Relaxed structures from a DFT study of a neutral Pb atom on Si's site in H-covered Si(001)-2×1, strained by −3.0% in its plane

They can include metastable forms, forms that only their symmetry keeps from distorting, and reference structures, such as a clean host or a free molecule. Many lattices were held, and may come from another functional. Learned potentials proposed many of the starting structures, and made any amorphous part.

A slab (48 H, 1 Pb and 223 Si atoms), relaxed in r2SCAN+rVV10 with the first 64 atoms held:
272
Lattice="14.9135 0 0 0 14.9135 0 0 0 32.5" pbc="T T F"
H 1.111 1.864 6
H 2.618 1.864 6
H 4.839 1.864 6
H 6.346 1.864 6
H 8.568 1.864 6
H 10.074 1.864 6
H 12.296 1.864 6
H 13.803 1.864 6
H 1.111 5.593 6
H 2.618 5.593 6
H 4.839 5.593 6
H 6.346 5.593 6
H 8.568 5.593 6
H 10.074 5.593 6
H 12.296 5.593 6
H 13.803 5.593 6
H 1.111 9.321 6
H 2.618 9.321 6
H 4.839 9.321 6
H 6.346 9.321 6
H 8.568 9.321 6
H 10.074 9.321 6
H 12.296 9.321 6
H 13.803 9.321 6
H 1.111 13.049 6
H 2.618 13.049 6
H 4.839 13.049 6
H 6.346 13.049 6
H 8.568 13.049 6
H 10.074 13.049 6
H 12.296 13.049 6
H 13.803 13.049 6
Si 0 1.864 6.993
Si 3.728 1.864 6.993
Si 7.457 1.864 6.993
Si 11.185 1.864 6.993
Si 0 5.593 6.993
Si 3.728 5.593 6.993
Si 7.457 5.593 6.993
Si 11.185 5.593 6.993
Si 0 9.321 6.993
Si 3.728 9.321 6.993
Si 7.457 9.321 6.993
Si 11.185 9.321 6.993
Si 0 13.049 6.993
Si 3.728 13.049 6.993
Si 7.457 13.049 6.993
Si 11.185 13.049 6.993
Si 0 0 8.38
Si 3.728 0 8.38
Si 7.457 0 8.38
Si 11.185 0 8.38
Si 0 3.728 8.38
Si 3.728 3.728 8.38
Si 7.457 3.728 8.38
Si 11.185 3.728 8.38
Si 0 7.457 8.38
Si 3.728 7.457 8.38
Si 7.457 7.457 8.38
Si 11.185 7.457 8.38
Si 0 11.185 8.38
Si 3.728 11.185 8.38
Si 7.457 11.185 8.38
Si 11.185 11.185 8.38
Si 1.864 3.728 9.762
Si 5.592 3.727 9.77
Si 9.321 3.727 9.764
Si 13.05 3.729 9.769
Si 1.864 7.457 9.762
Si 5.591 7.457 9.77
Si 9.322 7.458 9.763
Si 13.049 7.457 9.769
Si 1.862 11.192 9.759
Si 5.593 11.187 9.77
Si 9.32 11.187 9.764
Si 13.051 11.192 9.766
Si 1.862 14.907 9.759
Si 5.592 14.911 9.77
Si 9.321 14.912 9.764
Si 13.051 14.908 9.766
Si 1.855 1.857 11.136
Si 9.32 1.862 11.147
Si 13.058 1.857 11.15
Si 1.863 5.593 11.147
Si 9.323 5.593 11.147
Si 1.855 9.329 11.137
Si 9.321 9.323 11.147
Si 13.058 9.329 11.149
Si 5.592 1.862 11.159
Si 5.589 5.592 11.159
Si 13.051 5.593 11.159
Si 5.591 9.323 11.159
Si 1.865 13.05 11.153
Si 5.591 13.049 11.164
Si 9.32 13.049 11.152
Si 13.047 13.05 11.165
Si 3.708 1.848 12.523
Si 11.19 1.849 12.524
Si 0.007 1.861 12.542
Si 7.463 1.863 12.543
Si 0.008 5.593 12.545
Si 3.719 5.594 12.541
Si 7.463 5.593 12.537
Si 11.181 5.594 12.541
Si 0.007 9.322 12.542
Si 3.708 9.338 12.523
Si 7.462 9.321 12.542
Si 11.191 9.338 12.523
Si 0.006 13.05 12.545
Si 3.722 13.049 12.549
Si 7.462 13.05 12.547
Si 11.176 13.05 12.549
Si 0.011 -0.001 13.935
Si 3.717 0.001 13.936
Si 7.466 0.001 13.937
Si 11.173 0.002 13.936
Si 0.012 3.726 13.932
Si 3.695 3.707 13.902
Si 7.466 3.731 13.927
Si 11.193 3.708 13.902
Si 0.013 7.458 13.934
Si 3.696 7.48 13.903
Si 7.467 7.454 13.928
Si 11.194 7.48 13.902
Si 0.009 11.185 13.933
Si 3.714 11.184 13.936
Si 7.465 11.183 13.934
Si 11.17 11.185 13.936
Si 1.864 -0.001 15.348
Si 5.592 0.002 15.306
Si 9.319 0.003 15.349
Si 13.049 -0.001 15.302
Si 1.863 3.727 15.344
Si 5.563 3.697 15.259
Si 9.347 3.699 15.303
Si 13.05 3.727 15.297
Si 1.865 7.457 15.346
Si 5.565 7.489 15.259
Si 9.348 7.487 15.303
Si 13.05 7.458 15.299
Si 1.861 11.185 15.347
Si 5.591 11.182 15.304
Si 9.316 11.182 15.348
Si 13.048 11.186 15.3
Si 5.419 5.593 16.547
Si 9.488 5.593 16.611
Si 1.863 1.864 16.744
Si 5.589 1.867 16.689
Si 9.318 1.868 16.749
Si 13.049 1.865 16.68
Si 1.845 5.591 16.748
Si 13.073 5.592 16.681
Si 1.863 9.321 16.745
Si 5.589 9.318 16.689
Si 13.05 9.321 16.68
Si 1.865 13.048 16.747
Si 5.593 13.048 16.685
Si 9.319 13.049 16.745
Si 13.049 13.049 16.683
Si 9.319 9.318 16.75
Si 7.421 1.826 18.113
Si 3.756 1.861 18.107
Si 11.216 1.861 18.1
Si 14.88 1.865 18.102
Si 3.726 5.592 18.105
Pb 7.422 5.593 18.109
Si 11.255 5.592 18.1
Si 14.883 5.592 18.108
Si 3.757 9.323 18.107
Si 11.217 9.323 18.1
Si 14.881 9.321 18.102
Si 7.421 9.358 18.113
Si 3.761 13.048 18.107
Si 7.425 13.048 18.107
Si 11.215 13.049 18.102
Si 14.881 13.048 18.104
Si 11.227 -0.001 19.491
Si 14.866 0.001 19.492
Si 3.781 3.724 19.495
Si 11.226 3.724 19.488
Si 14.867 3.726 19.496
Si 3.78 7.46 19.496
Si 11.227 7.46 19.487
Si 14.868 7.459 19.495
Si 3.775 11.186 19.5
Si 7.408 11.205 19.503
Si 11.228 11.185 19.492
Si 14.866 11.184 19.494
Si 3.775 14.912 19.499
Si 7.407 14.891 19.502
Si 7.406 3.556 19.637
Si 7.407 7.629 19.638
Si 1.861 0 20.794
Si 9.322 0.002 20.799
Si 1.867 3.725 20.793
Si 9.35 3.698 20.84
Si 1.867 7.459 20.795
Si 9.351 7.487 20.841
Si 1.862 11.185 20.795
Si 9.323 11.183 20.8
Si 5.588 -0.001 20.983
Si 13.045 0.002 20.965
Si 5.559 3.696 21.026
Si 13.043 3.726 20.966
Si 5.56 7.489 21.027
Si 13.044 7.459 20.967
Si 5.589 11.186 20.984
Si 13.045 11.183 20.966
Si 1.865 5.592 22.149
Si 9.35 1.842 22.194
Si 1.867 1.861 22.156
Si 9.315 5.592 22.156
Si 1.87 9.323 22.157
Si 9.352 9.344 22.194
Si 1.856 13.049 22.153
Si 9.317 13.049 22.153
Si 5.571 1.84 22.438
Si 13.044 1.863 22.389
Si 5.593 5.592 22.406
Si 13.044 5.593 22.382
Si 5.573 9.345 22.439
Si 13.046 9.322 22.391
Si 5.582 13.049 22.405
Si 13.038 13.05 22.38
Si 3.614 1.848 23.699
Si 11.112 1.848 23.706
Si 0.09 1.864 23.658
Si 7.555 1.857 23.681
Si 0.089 5.592 23.656
Si 3.628 5.591 23.67
Si 7.553 5.592 23.677
Si 11.09 5.592 23.663
Si 0.091 9.32 23.659
Si 3.616 9.338 23.701
Si 7.557 9.327 23.681
Si 11.113 9.338 23.708
Si 0.077 13.049 23.656
Si 3.617 13.049 23.675
Si 7.55 13.049 23.67
Si 11.087 13.05 23.663
Si 0.655 3.729 24.925
Si 3.046 3.73 24.938
Si 8.132 3.726 24.938
Si 10.524 3.73 24.938
Si 0.658 7.455 24.925
Si 3.049 7.454 24.938
Si 8.132 7.458 24.938
Si 10.525 7.454 24.937
Si 0.638 11.189 24.929
Si 8.133 11.192 24.944
Si 0.637 14.909 24.929
Si 8.132 14.906 24.944
Si 3.026 11.199 24.954
Si 10.526 11.203 24.957
Si 3.025 14.901 24.952
Si 10.526 14.897 24.957
H 0.065 3.731 26.295
H 3.62 3.74 26.315
H 7.555 3.73 26.314
H 11.1 3.751 26.314
H 3.623 7.443 26.315
H 11.101 7.432 26.313
H 0.068 7.452 26.295
H 7.555 7.454 26.314
H 0.037 11.189 26.294
H 3.601 11.21 26.33
H 7.547 11.202 26.316
H 11.101 11.24 26.333
H 0.036 14.909 26.294
H 3.601 14.89 26.328
H 7.546 14.896 26.317
H 11.1 14.859 26.333

A slab (48 H, 1 Pb and 223 Si atoms), relaxed in r2SCAN+rVV10 with the first 64 atoms held:
272
Lattice="14.9135 0 0 0 14.9135 0 0 0 32.5" pbc="T T F"
H 1.111 1.864 6
H 2.618 1.864 6
H 4.839 1.864 6
H 6.346 1.864 6
H 8.568 1.864 6
H 10.074 1.864 6
H 12.296 1.864 6
H 13.803 1.864 6
H 1.111 5.593 6
H 2.618 5.593 6
H 4.839 5.593 6
H 6.346 5.593 6
H 8.568 5.593 6
H 10.074 5.593 6
H 12.296 5.593 6
H 13.803 5.593 6
H 1.111 9.321 6
H 2.618 9.321 6
H 4.839 9.321 6
H 6.346 9.321 6
H 8.568 9.321 6
H 10.074 9.321 6
H 12.296 9.321 6
H 13.803 9.321 6
H 1.111 13.049 6
H 2.618 13.049 6
H 4.839 13.049 6
H 6.346 13.049 6
H 8.568 13.049 6
H 10.074 13.049 6
H 12.296 13.049 6
H 13.803 13.049 6
Si 0 1.864 6.993
Si 3.728 1.864 6.993
Si 7.457 1.864 6.993
Si 11.185 1.864 6.993
Si 0 5.593 6.993
Si 3.728 5.593 6.993
Si 7.457 5.593 6.993
Si 11.185 5.593 6.993
Si 0 9.321 6.993
Si 3.728 9.321 6.993
Si 7.457 9.321 6.993
Si 11.185 9.321 6.993
Si 0 13.049 6.993
Si 3.728 13.049 6.993
Si 7.457 13.049 6.993
Si 11.185 13.049 6.993
Si 0 0 8.38
Si 3.728 0 8.38
Si 7.457 0 8.38
Si 11.185 0 8.38
Si 0 3.728 8.38
Si 3.728 3.728 8.38
Si 7.457 3.728 8.38
Si 11.185 3.728 8.38
Si 0 7.457 8.38
Si 3.728 7.457 8.38
Si 7.457 7.457 8.38
Si 11.185 7.457 8.38
Si 0 11.185 8.38
Si 3.728 11.185 8.38
Si 7.457 11.185 8.38
Si 11.185 11.185 8.38
Si 1.865 0.001 9.766
Si 5.591 0 9.773
Si 9.322 0 9.766
Si 13.048 0 9.772
Si 1.865 3.73 9.768
Si 5.583 3.71 9.757
Si 9.331 3.71 9.75
Si 13.048 3.73 9.774
Si 1.865 7.457 9.768
Si 5.593 7.457 9.77
Si 9.32 7.457 9.764
Si 13.048 7.457 9.774
Si 1.865 11.184 9.768
Si 5.583 11.203 9.756
Si 9.331 11.203 9.75
Si 13.048 11.184 9.774
Si 5.565 5.569 11.131
Si 9.35 5.57 11.12
Si 5.565 9.344 11.131
Si 9.35 9.344 11.12
Si 1.865 1.865 11.153
Si 5.593 1.86 11.169
Si 9.322 1.86 11.157
Si 13.049 1.864 11.165
Si 1.865 5.594 11.157
Si 13.048 5.594 11.169
Si 1.865 9.32 11.157
Si 13.047 9.32 11.169
Si 13.049 13.05 11.165
Si 1.865 13.05 11.153
Si 5.593 13.053 11.169
Si 9.322 13.053 11.156
Si 7.464 5.427 12.424
Si 7.463 9.486 12.424
Si 0.007 1.864 12.549
Si 0.007 13.049 12.549
Si 7.464 1.841 12.554
Si 3.721 1.863 12.551
Si 11.18 1.863 12.551
Si 0.007 5.594 12.551
Si 3.722 5.591 12.557
Si 11.177 5.592 12.558
Si 0.006 9.319 12.551
Si 3.722 9.323 12.556
Si 11.177 9.322 12.558
Si 3.721 13.051 12.551
Si 7.465 13.072 12.554
Si 11.179 13.051 12.551
Si 0.011 0 13.939
Si 3.716 0 13.943
Si 7.469 0 13.949
Si 11.174 0.001 13.943
Si 0.013 3.728 13.94
Si 3.714 3.726 13.942
Si 7.471 3.691 13.94
Si 11.178 3.726 13.943
Si 0.012 7.456 13.943
Si 3.678 7.457 13.947
Si 0.011 11.185 13.939
Si 3.713 11.188 13.942
Si 7.47 11.222 13.94
Si 11.176 11.189 13.942
Pb 7.473 7.456 13.958
Si 11.211 7.458 13.951
Si 5.591 0 15.313
Si 13.051 0 15.31
Si 5.591 3.732 15.305
Si 13.053 3.729 15.31
Si 13.071 7.457 15.316
Si 5.59 11.182 15.305
Si 13.051 11.185 15.309
Si 1.862 0 15.354
Si 9.323 0 15.358
Si 1.863 3.729 15.356
Si 9.326 3.732 15.353
Si 1.842 7.457 15.36
Si 1.861 11.185 15.355
Si 9.324 11.182 15.353
Si 5.418 7.457 15.451
Si 9.498 7.457 15.502
Si 5.591 1.868 16.69
Si 13.05 1.865 16.691
Si 5.564 5.56 16.737
Si 13.051 5.589 16.696
Si 13.051 9.325 16.696
Si 5.564 9.354 16.737
Si 5.59 13.045 16.69
Si 13.05 13.049 16.691
Si 1.862 1.864 16.753
Si 9.323 1.868 16.754
Si 1.863 5.59 16.758
Si 9.353 5.56 16.803
Si 1.863 9.324 16.758
Si 9.353 9.354 16.804
Si 1.862 13.049 16.753
Si 9.322 13.047 16.754
Si 3.757 1.866 18.113
Si 7.424 1.867 18.11
Si 11.219 1.865 18.114
Si 14.881 1.865 18.114
Si 3.739 5.569 18.148
Si 7.426 5.595 18.119
Si 11.242 5.568 18.15
Si 14.882 5.589 18.117
Si 3.738 9.345 18.147
Si 7.426 9.32 18.119
Si 11.242 9.345 18.15
Si 14.882 9.325 18.117
Si 3.757 13.048 18.112
Si 7.424 13.047 18.109
Si 11.219 13.049 18.114
Si 14.88 13.049 18.113
Si 3.772 0 19.499
Si 7.408 0 19.496
Si 11.232 0 19.502
Si 14.865 0 19.501
Si 3.758 3.711 19.528
Si 7.41 3.728 19.504
Si 11.247 3.71 19.53
Si 14.865 3.726 19.508
Si 3.771 7.457 19.506
Si 7.411 7.457 19.508
Si 11.237 7.457 19.508
Si 14.866 7.457 19.502
Si 3.758 11.203 19.528
Si 7.409 11.187 19.504
Si 11.247 11.204 19.53
Si 14.865 11.189 19.508
Si 1.861 0 20.802
Si 9.318 0 20.797
Si 1.851 3.719 20.821
Si 9.32 3.726 20.804
Si 1.861 7.457 20.805
Si 9.323 7.457 20.802
Si 1.851 11.196 20.821
Si 9.32 11.188 20.804
Si 5.591 0 20.974
Si 13.049 0 20.982
Si 5.592 3.726 20.981
Si 13.06 3.718 21
Si 5.59 7.457 20.98
Si 13.053 7.457 20.985
Si 5.591 11.189 20.981
Si 13.06 11.196 21
Si 1.852 1.855 22.172
Si 9.316 1.861 22.159
Si 1.859 5.593 22.163
Si 9.32 5.592 22.158
Si 1.858 9.321 22.163
Si 9.319 9.322 22.158
Si 1.852 13.059 22.173
Si 9.316 13.053 22.159
Si 5.589 1.862 22.397
Si 13.052 1.856 22.413
Si 5.59 5.592 22.396
Si 13.051 5.593 22.404
Si 5.589 9.322 22.396
Si 13.05 9.321 22.404
Si 5.589 13.053 22.398
Si 13.052 13.058 22.414
Si 0.092 1.855 23.693
Si 3.632 1.862 23.673
Si 7.546 1.862 23.671
Si 11.085 1.862 23.672
Si 0.093 5.593 23.68
Si 3.632 5.592 23.671
Si 7.548 5.593 23.669
Si 11.088 5.592 23.672
Si 0.093 9.32 23.68
Si 3.632 9.322 23.671
Si 7.548 9.321 23.669
Si 11.088 9.322 23.672
Si 0.092 13.059 23.694
Si 3.632 13.052 23.673
Si 7.546 13.052 23.672
Si 11.085 13.052 23.673
Si 3.067 0.001 24.945
Si 8.119 0 24.938
Si 10.51 0 24.939
Si 0.67 3.728 24.942
Si 3.061 3.728 24.936
Si 8.121 3.728 24.932
Si 10.512 3.727 24.935
Si 0.671 7.457 24.943
Si 3.063 7.457 24.935
Si 8.121 7.457 24.933
Si 10.513 7.457 24.934
Si 0.669 11.185 24.942
Si 3.061 11.186 24.936
Si 8.12 11.186 24.932
Si 10.512 11.186 24.935
Si 0.675 0.001 24.964
H 0.102 0.001 26.341
H 3.66 0.001 26.313
H 7.536 0.001 26.311
H 11.093 0.001 26.312
H 0.094 3.732 26.318
H 3.646 3.729 26.309
H 7.539 3.729 26.306
H 11.093 3.727 26.309
H 0.094 7.456 26.319
H 3.648 7.457 26.307
H 7.539 7.457 26.306
H 11.094 7.457 26.308
H 0.094 11.181 26.319
H 3.645 11.186 26.309
H 7.538 11.185 26.306
H 11.092 11.186 26.309
